Relaxed structures from a DFT study of Al on C's site in SiC (P63mc)

They can include metastable forms and reference structures, such as a clean host or a free molecule. Learned potentials proposed many of the starting structures, and made any amorphous part.

A periodic cell (AlC199Si200, charge +1, net moment 2 μB), relaxed in DD-r2SCAN (15.1% exact exchange):
400
Lattice="15.3472 0 0 -7.6736 13.291 0 0 0 20.0951" pbc="T T T"
Si 6.139 0 -0.001
Si 9.208 0 -0.001
Si 7.673 2.66 -0.001
Si 6.14 5.318 0
Si 9.207 5.318 0
Si 4.606 7.975 0
Si 7.673 7.975 0
Si 10.741 7.975 0
Si -3.071 10.632 -0.001
Si 0 10.634 -0.001
Si 3.07 10.632 -0.001
Si 6.139 10.631 0
Si 9.207 10.631 0
C 6.139 0 1.881
C 9.207 0 1.881
C 1.538 2.656 1.871
C 4.61 2.661 1.873
C 7.673 2.659 1.882
C 10.737 2.661 1.873
C 13.809 2.656 1.871
C 0 5.321 1.871
C 3.073 5.319 1.875
C 6.14 5.318 1.883
C 9.207 5.318 1.883
C 12.273 5.319 1.875
C -4.606 7.975 1.883
C -1.54 7.979 1.873
C 1.539 7.979 1.873
C 4.605 7.975 1.883
C 7.673 7.975 1.884
C -6.14 10.632 1.883
C -3.071 10.633 1.882
C 0 10.634 1.881
C 3.07 10.633 1.882
C 6.139 10.632 1.883
C -4.603 13.285 1.873
C 4.603 13.285 1.873
C 7.673 13.286 1.875
Si 0 1.768 2.488
Si 3.081 1.766 2.485
Si 6.141 1.772 2.506
Si 9.206 1.772 2.506
Si 12.266 1.766 2.485
Si -1.539 4.433 2.488
Si 1.538 4.433 2.488
Si 4.605 4.431 2.505
Si 7.673 4.431 2.51
Si 10.741 4.431 2.505
Si -3.071 7.09 2.505
Si 0 7.102 2.485
Si 3.07 7.09 2.505
Si 6.139 7.089 2.511
Si 9.207 7.089 2.511
Si -4.605 9.747 2.51
Si -1.536 9.749 2.506
Si 1.535 9.749 2.506
Si 4.604 9.747 2.51
Si 7.673 9.746 2.511
Si -6.139 12.404 2.505
Si -3.068 12.404 2.506
Si 0 12.405 2.508
Si 3.068 12.404 2.506
Si 6.138 12.404 2.505
C 0 1.768 4.373
C 3.093 1.759 4.36
C 6.143 1.771 4.396
C 9.204 1.771 4.396
C 12.253 1.759 4.36
C -1.539 4.433 4.373
C 1.538 4.433 4.373
C 4.604 4.43 4.398
C 7.673 4.431 4.401
C 10.742 4.43 4.398
C -3.069 7.089 4.398
C 0 7.116 4.36
C 3.069 7.089 4.398
C 6.138 7.089 4.402
C 9.208 7.089 4.402
C -4.604 9.747 4.401
C 4.604 9.747 4.401
C 7.673 9.747 4.402
C -1.536 9.751 4.396
C 1.535 9.751 4.396
C -6.138 12.405 4.398
C -3.067 12.402 4.396
C 0 12.405 4.398
C 3.066 12.402 4.396
C 6.138 12.405 4.398
Si 1.563 2.642 4.946
Si 13.783 2.642 4.946
Si 0 5.35 4.946
Si 0 0.002 5.011
Si 6.14 -0.001 5.016
Si 9.207 -0.001 5.016
Si 4.609 2.654 5.008
Si 7.673 2.657 5.017
Si 10.737 2.654 5.008
Si -3.068 5.316 5.011
Si 3.067 5.316 5.011
Si 6.139 5.317 5.019
Si 9.208 5.317 5.019
Si -4.604 7.975 5.019
Si -1.534 7.982 5.008
Si 1.534 7.982 5.008
Si 4.604 7.975 5.019
Si 7.673 7.975 5.021
Si -6.139 10.633 5.019
Si -3.069 10.634 5.017
Si 0 10.635 5.016
Si 3.068 10.634 5.017
Si 6.139 10.633 5.019
Si -4.598 13.289 5.008
Si 4.598 13.289 5.008
C 1.587 2.628 6.801
C 13.76 2.628 6.801
C 0 5.377 6.801
C 0 0.006 6.908
C 6.141 -0.001 6.903
C 9.206 -0.001 6.903
C 4.61 2.654 6.898
C 7.673 2.657 6.903
C 10.737 2.654 6.898
C -3.065 5.314 6.908
C 3.064 5.314 6.908
C 6.138 5.316 6.907
C 9.209 5.316 6.907
C -4.603 7.974 6.907
C -1.535 7.982 6.898
C 1.534 7.982 6.898
C 4.603 7.974 6.907
C 7.673 7.975 6.907
C -6.139 10.634 6.907
C -3.068 10.634 6.903
C 0 10.635 6.903
C 3.068 10.634 6.903
C 6.139 10.634 6.907
C -4.598 13.288 6.898
C 4.597 13.288 6.898
Si 0 3.545 7.175
Si 1.545 0.889 7.509
Si 4.609 0.884 7.527
Si 7.673 0.885 7.531
Si 10.738 0.884 7.527
Si 13.802 0.889 7.509
Si 3.072 3.534 7.509
Si 6.142 3.543 7.528
Si 9.204 3.543 7.528
Si 12.274 3.534 7.509
Si -1.527 6.21 7.509
Si 1.527 6.21 7.509
Si 4.603 6.202 7.533
Si 7.673 6.203 7.533
Si 10.744 6.202 7.533
Si -3.07 8.865 7.528
Si 0 8.866 7.527
Si 3.07 8.865 7.528
Si 6.139 8.861 7.533
Si 9.208 8.861 7.533
Si -4.602 11.517 7.528
Si -1.534 11.52 7.531
Si 1.534 11.52 7.531
Si 4.601 11.517 7.528
Si 7.673 11.52 7.533
C 1.56 0.841 9.421
C 13.786 0.841 9.42
C 4.612 0.882 9.425
C 7.673 0.885 9.425
C 10.735 0.882 9.425
Al 0 3.545 9.367
C 3.121 3.545 9.421
C 6.155 3.547 9.423
C 9.192 3.547 9.423
C 12.226 3.545 9.42
C -1.561 6.247 9.421
C 1.56 6.247 9.421
C 4.605 6.203 9.426
C 7.673 6.204 9.425
C 10.742 6.203 9.426
C -3.08 8.873 9.423
C 0 8.87 9.425
C 3.079 8.873 9.423
C 6.14 8.86 9.425
C 9.206 8.86 9.425
C -4.599 11.504 9.423
C -1.534 11.52 9.425
C 1.534 11.52 9.425
C 4.598 11.504 9.423
C 7.673 11.518 9.426
Si 7.673 2.654 10.05
Si 6.143 5.319 10.048
Si 9.204 5.319 10.048
Si 4.608 7.977 10.048
Si 7.673 7.975 10.047
Si 10.739 7.977 10.048
Si -3.066 10.635 10.05
Si 0 10.641 10.049
Si 3.066 10.635 10.05
Si 6.139 10.628 10.048
Si 9.208 10.628 10.048
Si -1.528 13.287 10.049
Si 1.527 13.287 10.049
Si 4.652 2.649 10.053
Si 10.694 2.649 10.053
Si 3.079 5.322 10.055
Si 12.268 5.322 10.055
Si -1.551 8.021 10.053
Si 1.551 8.021 10.053
Si -4.572 13.254 10.053
Si 4.572 13.254 10.053
Si 7.673 13.28 10.055
Si 1.811 2.499 10.211
Si 13.535 2.499 10.211
Si 0 5.636 10.211
C 0 0.001 11.935
C 6.14 -0.001 11.935
C 9.206 -0.001 11.935
C 4.612 2.654 11.94
C 7.673 2.658 11.933
C 10.735 2.654 11.94
C -3.069 5.316 11.935
C 3.069 5.316 11.935
C 6.139 5.316 11.931
C 9.208 5.316 11.931
C -4.604 7.975 11.931
C -1.535 7.984 11.94
C 1.535 7.984 11.94
C 4.604 7.975 11.931
C 7.673 7.975 11.931
C -6.139 10.633 11.931
C -3.069 10.633 11.933
C 0 10.635 11.935
C 3.069 10.633 11.933
C 6.138 10.633 11.931
C -4.597 13.287 11.94
C 4.596 13.287 11.94
C 1.573 2.636 12.029
C 13.774 2.636 12.029
C 0 5.361 12.029
Si 3.108 1.75 12.624
Si 12.238 1.75 12.624
Si 0 1.755 12.595
Si 6.147 1.769 12.57
Si 9.199 1.769 12.57
Si -1.55 4.439 12.595
Si 1.549 4.439 12.595
Si 4.61 4.43 12.568
Si 7.673 4.431 12.563
Si 10.737 4.43 12.568
Si -3.072 7.094 12.568
Si 0 7.134 12.624
Si 3.072 7.094 12.568
Si 6.14 7.089 12.562
Si 9.207 7.089 12.562
Si -4.605 9.747 12.563
Si 4.604 9.747 12.563
Si 7.673 9.746 12.562
Si -1.537 9.756 12.57
Si 1.536 9.756 12.57
Si -6.136 12.4 12.568
Si -3.063 12.399 12.57
Si 0 12.405 12.567
Si 3.062 12.399 12.57
Si 6.135 12.4 12.568
C 6.139 7.089 14.45
C 9.208 7.089 14.45
C 0 1.77 14.47
C 3.086 1.763 14.489
C 6.142 1.771 14.456
C 9.205 1.771 14.456
C 12.261 1.763 14.489
C -1.537 4.432 14.47
C 1.537 4.432 14.47
C 4.604 4.429 14.455
C 7.673 4.43 14.451
C 10.742 4.429 14.455
C -3.069 7.09 14.455
C 0 7.108 14.489
C 3.068 7.09 14.455
C -4.604 9.747 14.451
C 4.604 9.747 14.451
C 7.673 9.747 14.45
C -1.536 9.75 14.456
C 1.535 9.75 14.456
C -6.138 12.406 14.455
C -3.067 12.403 14.456
C 0 12.405 14.454
C 3.067 12.403 14.456
C 6.137 12.406 14.455
Si 6.141 -0.001 15.078
Si 9.206 -0.001 15.078
Si 1.54 2.655 15.089
Si 4.615 2.659 15.09
Si 7.673 2.659 15.078
Si 10.732 2.659 15.09
Si 13.807 2.655 15.089
Si 0 5.323 15.089
Si 3.074 5.319 15.083
Si 6.14 5.318 15.075
Si 9.206 5.318 15.075
Si 12.273 5.319 15.083
Si -1.541 7.984 15.09
Si 1.54 7.984 15.09
Si 4.606 7.976 15.075
Si 7.673 7.975 15.073
Si 10.741 7.976 15.075
Si -3.07 10.633 15.078
Si 0 10.635 15.078
Si 3.07 10.633 15.078
Si 6.139 10.631 15.075
Si 9.208 10.631 15.075
Si -4.599 13.281 15.09
Si 4.599 13.281 15.09
Si 7.673 13.286 15.083
C 6.139 0 16.958
C 9.207 0 16.958
C 1.536 2.658 16.964
C 4.609 2.66 16.965
C 7.673 2.659 16.958
C 10.738 2.66 16.965
C 13.811 2.658 16.964
C 0 5.318 16.964
C 3.072 5.318 16.96
C 6.14 5.318 16.956
C 9.207 5.318 16.956
C 12.275 5.318 16.96
C -4.606 7.975 16.956
C -1.539 7.978 16.965
C 1.538 7.978 16.965
C 4.605 7.975 16.956
C 7.673 7.975 16.955
C -6.139 10.632 16.956
C -3.07 10.633 16.958
C 0 10.634 16.958
C 3.07 10.633 16.958
C 6.139 10.632 16.956
C -4.604 13.286 16.965
C 4.603 13.286 16.965
C 7.673 13.288 16.96
Si 1.535 0.883 17.588
Si 4.606 0.885 17.589
Si 7.673 0.887 17.587
Si 10.741 0.885 17.589
Si 13.812 0.883 17.588
Si 0 3.544 17.588
Si 3.072 3.546 17.588
Si 6.142 3.547 17.589
Si 9.205 3.547 17.589
Si 12.275 3.546 17.588
Si -1.537 6.205 17.588
Si 1.537 6.205 17.588
Si 4.607 6.204 17.586
Si 7.673 6.204 17.585
Si 10.74 6.204 17.586
Si -3.074 8.862 17.589
Si 0 8.863 17.589
Si 3.073 8.862 17.589
Si 6.14 8.86 17.585
Si 9.207 8.86 17.585
Si -4.605 11.515 17.589
Si -1.536 11.519 17.587
Si 1.535 11.519 17.587
Si 4.605 11.515 17.589
Si 7.673 11.516 17.586
C 1.535 0.884 19.472
C 4.605 0.886 19.474
C 7.673 0.887 19.474
C 10.742 0.886 19.474
C 13.812 0.884 19.472
C 0 3.544 19.472
C 3.071 3.546 19.472
C 6.141 3.547 19.473
C 9.205 3.547 19.473
C 12.275 3.546 19.472
C -1.537 6.204 19.472
C 1.536 6.204 19.472
C 4.607 6.204 19.473
C 7.673 6.204 19.474
C 10.74 6.204 19.473
C -3.073 8.862 19.473
C 0 8.862 19.474
C 3.073 8.862 19.473
C 6.14 8.86 19.474
C 9.207 8.86 19.474
C -4.605 11.515 19.473
C -1.536 11.519 19.474
C 1.535 11.519 19.474
C 4.605 11.515 19.473
C 7.673 11.516 19.473
Si 1.536 2.658 20.087
Si 4.608 2.66 20.089
Si 10.739 2.66 20.089
Si 13.811 2.658 20.087
Si 0 5.318 20.087
Si 3.072 5.318 20.09
Si 12.274 5.318 20.09
Si -1.538 7.977 20.089
Si 1.538 7.977 20.089
Si -4.604 13.287 20.089
Si 4.603 13.287 20.089
Si 7.673 13.288 20.09

A periodic cell (AlC199Si200, net moment 1 μB), relaxed in DD-r2SCAN (15.1% exact exchange):
400
Lattice="15.3472 0 0 -7.6736 13.291 0 0 0 20.0951" pbc="T T T"
Si 6.139 0 -0.001
Si 9.208 0 -0.001
Si 7.673 2.66 0
Si 6.14 5.318 0
Si 9.207 5.318 0
Si 4.606 7.975 0
Si 7.673 7.975 0
Si 10.741 7.975 0
Si -3.071 10.632 -0.001
Si 0 10.633 -0.001
Si 3.07 10.632 -0.001
Si 6.139 10.632 0
Si 9.207 10.632 0
C 6.139 0 1.881
C 9.207 0 1.881
C 1.538 2.657 1.872
C 4.61 2.661 1.873
C 7.673 2.66 1.881
C 10.737 2.661 1.873
C 13.809 2.657 1.872
C 0 5.321 1.871
C 3.073 5.319 1.875
C 6.14 5.318 1.883
C 9.207 5.318 1.883
C 12.273 5.319 1.875
C -4.606 7.976 1.883
C -1.54 7.979 1.873
C 1.539 7.979 1.872
C 4.605 7.976 1.883
C 7.673 7.976 1.884
C -6.14 10.633 1.884
C -3.071 10.633 1.882
C 0 10.633 1.881
C 3.07 10.633 1.881
C 6.139 10.633 1.884
C -4.603 13.286 1.873
C 4.603 13.286 1.873
C 7.673 13.288 1.876
Si 0 1.77 2.494
Si 3.08 1.767 2.489
Si 6.14 1.772 2.507
Si 9.206 1.772 2.507
Si 12.267 1.767 2.489
Si -1.539 4.433 2.492
Si 1.538 4.433 2.492
Si 4.605 4.431 2.508
Si 7.673 4.431 2.512
Si 10.742 4.431 2.508
Si -3.071 7.09 2.507
Si 0 7.101 2.487
Si 3.07 7.09 2.507
Si 6.139 7.09 2.513
Si 9.207 7.09 2.513
Si -4.605 9.748 2.512
Si -1.536 9.749 2.507
Si 1.535 9.749 2.507
Si 4.604 9.748 2.512
Si 7.673 9.748 2.513
Si -6.139 12.406 2.508
Si -3.069 12.404 2.507
Si 0 12.405 2.509
Si 3.068 12.404 2.507
Si 6.138 12.406 2.508
C 0 1.771 4.377
C 3.092 1.76 4.362
C 6.143 1.771 4.395
C 9.203 1.77 4.395
C 12.254 1.76 4.361
C -1.539 4.434 4.374
C 1.539 4.434 4.374
C 4.605 4.43 4.399
C 7.673 4.431 4.402
C 10.742 4.43 4.399
C -3.07 7.09 4.399
C 0 7.116 4.361
C 3.069 7.09 4.398
C 6.139 7.09 4.403
C 9.208 7.089 4.403
C -4.605 9.748 4.402
C 4.604 9.748 4.402
C 7.673 9.749 4.403
C -1.536 9.751 4.396
C 1.535 9.751 4.396
C -6.139 12.408 4.4
C -3.067 12.403 4.396
C 0 12.405 4.398
C 3.066 12.403 4.396
C 6.138 12.408 4.4
Si 0 0.007 5.019
Si 3.075 0 5.013
Si 6.14 -0.001 5.018
Si 9.206 -0.001 5.018
Si 12.271 0 5.013
Si 1.563 2.645 4.96
Si 13.783 2.645 4.96
Si 4.61 2.654 5.011
Si 7.673 2.657 5.018
Si 10.737 2.654 5.011
Si -3.068 5.316 5.016
Si 0 5.348 4.954
Si 3.068 5.316 5.016
Si 6.139 5.317 5.022
Si 9.208 5.316 5.022
Si -4.605 7.976 5.022
Si -1.534 7.981 5.01
Si 1.534 7.981 5.01
Si 4.604 7.976 5.022
Si 7.673 7.977 5.023
Si -6.139 10.636 5.023
Si -3.069 10.635 5.019
Si 0 10.634 5.018
Si 3.068 10.635 5.019
Si 6.139 10.636 5.023
C 1.589 2.634 6.808
C 13.758 2.634 6.808
C 0 5.379 6.804
C 0 0.012 6.91
C 3.077 -0.001 6.899
C 12.269 -0.001 6.899
C 4.615 2.654 6.896
C 7.673 2.655 6.901
C 10.732 2.654 6.896
C -3.067 5.315 6.908
C 3.067 5.316 6.908
C 6.139 5.317 6.908
C 9.208 5.317 6.908
C -4.605 7.977 6.907
C -1.535 7.982 6.899
C 1.535 7.982 6.898
C 4.604 7.977 6.907
C 7.673 7.977 6.907
C -6.14 10.638 6.908
C -3.068 10.635 6.903
C 0 10.634 6.903
C 3.068 10.635 6.903
C 6.139 10.638 6.908
C -1.532 13.289 6.903
C 1.531 13.289 6.903
Si -0.001 3.549 7.207
Si 1.546 0.896 7.523
Si 4.61 0.885 7.531
Si 7.673 0.885 7.533
Si 10.737 0.885 7.531
Si 13.799 0.895 7.523
Si 3.08 3.535 7.523
Si 6.145 3.542 7.532
Si 9.202 3.542 7.533
Si 12.266 3.535 7.523
Si -1.527 6.208 7.514
Si 1.528 6.208 7.514
Si 4.604 6.204 7.535
Si 7.674 6.205 7.535
Si 10.743 6.204 7.536
Si -3.07 8.865 7.53
Si 0 8.864 7.529
Si 3.07 8.865 7.53
Si 6.14 8.865 7.535
Si 9.207 8.865 7.535
Si -4.601 11.521 7.532
Si -1.534 11.519 7.533
Si 1.533 11.519 7.533
Si 4.6 11.521 7.532
Si 7.673 11.529 7.537
C 1.575 0.847 9.424
C 13.769 0.842 9.424
C 4.619 0.881 9.426
C 7.673 0.883 9.426
C 10.727 0.881 9.426
Al -0.003 3.508 9.4
C 3.189 3.549 9.42
C 6.171 3.547 9.424
C 9.176 3.546 9.424
C 12.157 3.547 9.42
C -1.563 6.245 9.42
C 1.566 6.249 9.419
C 4.611 6.21 9.427
C 7.674 6.21 9.426
C 10.737 6.21 9.427
C -3.08 8.874 9.423
C 0 8.866 9.425
C 3.08 8.874 9.423
C 6.142 8.867 9.426
C 9.206 8.867 9.426
C -4.595 11.506 9.425
C -1.533 11.517 9.426
C 1.532 11.517 9.426
C 4.593 11.505 9.425
C 7.673 11.53 9.428
Si -0.001 0.016 10.048
Si 7.673 2.656 10.049
Si 3.088 5.314 10.048
Si 6.146 5.318 10.046
Si 9.202 5.318 10.046
Si 12.261 5.312 10.048
Si 4.611 7.98 10.047
Si 7.674 7.979 10.046
Si 10.737 7.98 10.047
Si -6.14 10.638 10.046
Si -3.068 10.635 10.049
Si 0 10.637 10.049
Si 3.067 10.635 10.049
Si 6.139 10.638 10.046
Si -1.528 13.286 10.049
Si 1.527 13.286 10.049
Si 4.668 2.654 10.05
Si 10.679 2.654 10.05
Si -1.553 8.013 10.051
Si 1.554 8.015 10.051
Si -4.579 13.266 10.051
Si 4.577 13.264 10.051
Si 1.809 2.563 10.182
Si 13.538 2.558 10.181
Si 0.004 5.619 10.19
C 0 0.007 11.933
C 4.619 2.652 11.942
C 7.673 2.655 11.936
C 10.727 2.652 11.943
C 3.072 5.315 11.933
C 6.14 5.317 11.932
C 9.207 5.317 11.932
C 12.275 5.315 11.933
C -4.605 7.976 11.931
C -1.536 7.98 11.939
C 1.535 7.98 11.939
C 4.605 7.976 11.931
C 7.673 7.977 11.931
C -6.139 10.636 11.932
C -3.068 10.632 11.934
C 0 10.632 11.935
C 3.067 10.631 11.934
C 6.138 10.636 11.932
C -4.594 13.285 11.941
C -1.532 13.288 11.936
C 1.531 13.287 11.936
C 4.592 13.285 11.941
C 1.589 2.633 12.036
C 13.757 2.632 12.037
C 0 5.351 12.017
Si -0.001 1.77 12.579
Si 3.105 1.752 12.618
Si 6.147 1.768 12.57
Si 9.199 1.768 12.57
Si 12.241 1.752 12.618
Si -1.551 4.427 12.585
Si 1.551 4.428 12.586
Si 4.61 4.426 12.565
Si 7.673 4.429 12.561
Si 10.736 4.426 12.565
Si -3.073 7.09 12.564
Si 0 7.123 12.613
Si 3.072 7.09 12.564
Si 6.14 7.089 12.56
Si 9.207 7.089 12.56
Si -4.605 9.748 12.561
Si 4.605 9.749 12.561
Si 7.673 9.749 12.56
Si -1.537 9.752 12.567
Si 1.536 9.752 12.568
Si -6.136 12.408 12.563
Si -3.065 12.399 12.568
Si -0.001 12.403 12.565
Si 3.063 12.399 12.568
Si 6.135 12.408 12.563
C 6.139 7.088 14.45
C 9.208 7.088 14.45
C 7.673 9.748 14.45
C 0 1.772 14.466
C 3.091 1.76 14.492
C 6.143 1.769 14.459
C 9.203 1.769 14.459
C 12.255 1.76 14.492
C -1.538 4.432 14.468
C 1.537 4.432 14.469
C 4.605 4.428 14.455
C 7.673 4.429 14.452
C 10.741 4.428 14.455
C -3.07 7.089 14.454
C 0 7.104 14.484
C 3.069 7.089 14.454
C -4.605 9.747 14.451
C -1.536 9.748 14.456
C 1.535 9.748 14.456
C 4.604 9.747 14.451
C -6.137 12.407 14.454
C -3.066 12.401 14.457
C 0 12.403 14.455
C 3.065 12.401 14.457
C 6.137 12.407 14.455
Si 0 -0.001 15.077
Si 1.541 2.654 15.082
Si 4.615 2.656 15.089
Si 7.673 2.657 15.077
Si 10.732 2.656 15.089
Si 13.805 2.654 15.081
Si 0 5.319 15.084
Si 3.073 5.317 15.079
Si 6.14 5.317 15.073
Si 9.207 5.316 15.073
Si 12.274 5.317 15.079
Si -1.54 7.981 15.086
Si 1.54 7.981 15.086
Si 4.606 7.975 15.072
Si 7.673 7.975 15.071
Si 10.741 7.975 15.072
Si -6.14 10.633 15.072
Si -3.07 10.632 15.076
Si 0 10.633 15.076
Si 3.069 10.632 15.076
Si 6.139 10.633 15.072
Si -4.598 13.283 15.088
Si -1.533 13.289 15.077
Si 1.532 13.289 15.077
Si 4.598 13.282 15.088
C 6.139 -0.001 16.959
C 9.207 -0.001 16.959
C 1.536 2.657 16.962
C 4.61 2.66 16.967
C 7.673 2.659 16.959
C 10.737 2.66 16.967
C 13.81 2.657 16.962
C 0 5.317 16.962
C 3.072 5.318 16.96
C 6.14 5.318 16.956
C 9.207 5.318 16.956
C 12.275 5.318 16.96
C -1.539 7.977 16.963
C 1.538 7.977 16.963
C 4.605 7.975 16.955
C 7.673 7.975 16.954
C 10.741 7.975 16.955
C -6.14 10.632 16.955
C -3.07 10.632 16.958
C 0 10.632 16.958
C 3.07 10.632 16.958
C 6.139 10.632 16.955
C -4.603 13.285 16.966
C 4.603 13.285 16.966
C 7.673 13.289 16.959
Si 1.535 0.884 17.586
Si 4.605 0.885 17.588
Si 7.673 0.886 17.587
Si 10.741 0.885 17.588
Si 13.812 0.884 17.586
Si 0 3.543 17.585
Si 3.071 3.545 17.587
Si 6.142 3.547 17.589
Si 9.205 3.547 17.589
Si 12.275 3.545 17.587
Si -1.537 6.203 17.586
Si 1.536 6.203 17.586
Si 4.607 6.204 17.585
Si 7.673 6.204 17.584
Si 10.74 6.204 17.585
Si -3.073 8.861 17.587
Si 0 8.861 17.587
Si 3.073 8.861 17.587
Si 6.14 8.861 17.584
Si 9.207 8.861 17.584
Si -4.605 11.515 17.588
Si -1.536 11.518 17.586
Si 1.535 11.518 17.586
Si 4.604 11.515 17.588
Si 7.673 11.517 17.585
C 1.535 0.884 19.472
C 4.605 0.886 19.474
C 7.673 0.887 19.475
C 10.742 0.886 19.474
C 13.812 0.884 19.472
C 0 3.544 19.471
C 3.071 3.545 19.472
C 6.141 3.548 19.474
C 9.205 3.547 19.474
C 12.275 3.545 19.472
C -1.537 6.203 19.472
C 1.536 6.203 19.472
C 4.607 6.204 19.473
C 7.673 6.204 19.474
C 10.74 6.204 19.473
C -3.073 8.862 19.473
C 0 8.861 19.473
C 3.073 8.862 19.473
C 6.14 8.861 19.474
C 9.207 8.861 19.474
C -4.605 11.515 19.474
C -1.536 11.518 19.474
C 1.535 11.518 19.474
C 4.605 11.515 19.474
C 7.673 11.517 19.473
Si 1.535 2.658 20.088
Si 4.607 2.66 20.09
Si 10.739 2.66 20.09
Si 13.811 2.658 20.088
Si 0 5.317 20.087
Si 3.072 5.318 20.09
Si 12.274 5.318 20.09
Si -1.538 7.976 20.089
Si 1.538 7.976 20.089
Si -4.604 13.288 20.09
Si 4.604 13.287 20.09
Si 7.673 13.289 20.091
